Relaxed point defects in CrTa11Ge24 (C222)

Each is one defect in a periodic cell, named by the atoms that it adds and removes. Nearby atoms may have rearranged, and its site needn't be the most stable one. Unless it was free, the lattice is the bulk crystal's, which may come from another functional.

Ta in place of one Cr atom (CrGe48Ta23, net moment 2.5 μB), relaxed in r2SCAN:
72
Lattice="4.9704 8.6089 0 4.9704 -8.6089 0 0 0 -13.488" pbc="T T T"
Ge 4.983 -7.208 -13.482
Ge 7.459 -2.895 -13.485
Ge 4.963 -1.4 -13.484
Cr 2.49 0.002 -13.486
Ge 2.488 2.908 -13.486
Ge 7.46 2.897 -13.486
Ta 4.974 4.306 -13.48
Ge 1.26 -0.69 -11.261
Ge 3.718 0.697 -11.258
Ta 6.211 -6.452 -11.235
Ge 3.712 -5.011 -11.242
Ge 6.236 -3.593 -11.241
Ta 3.735 -2.15 -11.236
Ge 6.199 -0.705 -11.234
Ge 8.716 0.709 -11.232
Ta 6.2 2.152 -11.242
Ge 3.712 3.598 -11.236
Ge 6.236 5.016 -11.236
Ta 3.749 6.463 -11.242
Ta 3.73 -6.454 -8.988
Ge 6.239 -5.008 -8.988
Ge 3.708 -3.597 -8.989
Ta 6.217 -2.15 -8.988
Ta 1.247 -2.147 -8.992
Ge 3.756 -0.701 -8.991
Ge 8.731 -0.703 -8.989
Ge 1.22 0.704 -8.992
Ge 6.186 0.706 -8.991
Ta 3.731 2.152 -8.991
Ge 6.238 3.597 -8.991
Ge 3.709 5.016 -8.991
Ge 4.977 -7.196 -6.746
Ta 4.974 -4.302 -6.743
Ge 2.488 -2.894 -6.743
Ge 7.459 -2.893 -6.743
Ge 4.971 -1.409 -6.744
Ta 2.488 0.003 -6.743
Ta 7.458 0.001 -6.742
Ge 4.972 1.413 -6.741
Ge 2.488 2.897 -6.743
Ge 7.459 2.897 -6.742
Ta 4.974 4.306 -6.742
Ge 4.977 7.2 -6.741
Ge 3.709 -5.011 -4.494
Ge 6.239 -3.593 -4.494
Ta 3.73 -2.148 -4.495
Ge 1.221 -0.7 -4.494
Ge 6.186 -0.703 -4.495
Ge 3.757 0.705 -4.496
Ge 8.731 0.708 -4.497
Ta 1.246 2.152 -4.495
Ta 6.217 2.154 -4.497
Ge 3.708 3.601 -4.496
Ge 6.239 5.011 -4.497
Ta 3.731 6.458 -4.499
Ta 1.242 -2.151 -2.251
Ge 8.717 -0.705 -2.254
Ge 6.2 0.709 -2.252
Ta 3.749 -6.458 -2.244
Ge 6.237 -5.013 -2.249
Ge 3.713 -3.593 -2.249
Ta 6.199 -2.148 -2.242
Ge 3.718 -0.692 -2.228
Ge 1.258 0.693 -2.226
Ta 3.736 2.153 -2.249
Ge 6.237 3.597 -2.243
Ge 3.712 5.016 -2.243
Ta 4.974 -4.303 -0.005
Ge 2.488 -2.906 0.001
Ta 7.461 0 0.001
Ge 4.967 1.404 -0.002
Ge 4.984 7.21 -0.005

One Cr vacancy (CrGe48Ta22, net moment 1.8 μB), relaxed in r2SCAN:
71
Lattice="4.9704 8.6089 0 4.9704 -8.6089 0 0 0 -13.488" pbc="T T T"
Ge 4.967 -7.194 -13.476
Ge 4.957 -1.415 -13.48
Cr 2.489 0.002 -13.479
Ge 7.454 2.892 -13.479
Ta 4.973 4.312 -13.463
Ge 1.226 -0.692 -11.282
Ge 3.712 0.689 -11.266
Ge 3.699 -5.001 -11.246
Ge 6.233 -3.6 -11.247
Ta 3.735 -2.162 -11.229
Ge 6.198 -0.702 -11.237
Ge 8.728 0.69 -11.236
Ta 6.194 2.144 -11.236
Ta 1.243 2.151 -11.243
Ge 3.711 3.594 -11.238
Ge 6.257 5.017 -11.246
Ta 3.744 6.459 -11.239
Ge 6.241 -5.014 -8.993
Ge 3.702 -3.595 -8.983
Ta 6.213 -2.155 -8.991
Ta 1.249 -2.148 -8.997
Ge 3.753 -0.7 -8.994
Ge 8.736 -0.713 -8.982
Ge 1.22 0.695 -9.001
Ge 6.183 0.702 -8.992
Ta 3.73 2.148 -8.995
Ta 8.697 2.15 -8.988
Ge 6.237 3.602 -8.998
Ge 3.705 5.01 -8.993
Ta 4.974 -4.312 -6.751
Ta 7.452 0 -6.75
Ge 4.98 -7.219 -6.744
Ge 2.468 -2.913 -6.731
Ge 7.456 -2.897 -6.75
Ge 4.966 -1.416 -6.749
Ta 2.482 -0.004 -6.747
Ge 4.973 1.41 -6.742
Ge 2.485 2.892 -6.744
Ge 7.45 2.911 -6.741
Ta 4.972 4.305 -6.749
Ge 4.99 7.214 -6.729
Ge 3.71 -5.017 -4.502
Ge 6.229 -3.606 -4.485
Ta 8.684 -2.154 -4.523
Ta 3.73 -2.146 -4.516
Ge 6.188 -0.698 -4.486
Ge 3.745 0.699 -4.505
Ge 8.718 0.714 -4.503
Ta 1.248 2.135 -4.497
Ta 6.199 2.178 -4.496
Ge 3.709 3.603 -4.499
Ge 1.264 -0.82 -4.401
Ge 6.182 5.132 -4.417
Ge 8.786 -0.722 -2.255
Ge 6.194 0.703 -2.253
Ta 3.724 2.139 -2.26
Ta 3.742 -6.457 -2.243
Ge 6.234 -5.017 -2.247
Ge 3.652 -3.565 -2.247
Ta 6.197 -2.152 -2.233
Ge 3.704 -0.699 -2.22
Ge 1.232 0.641 -2.211
Ge 6.242 3.654 -2.244
Ge 3.731 5.027 -2.247
Ge 2.415 -2.791 -0.068
Ge 5.051 7.113 -0.082
Ta 4.96 -4.282 -0.012
Ge 7.466 -2.888 0
Ta 7.467 -0.012 -0.001
Ge 4.967 1.402 -0.011
Ge 2.481 2.9 -0.012
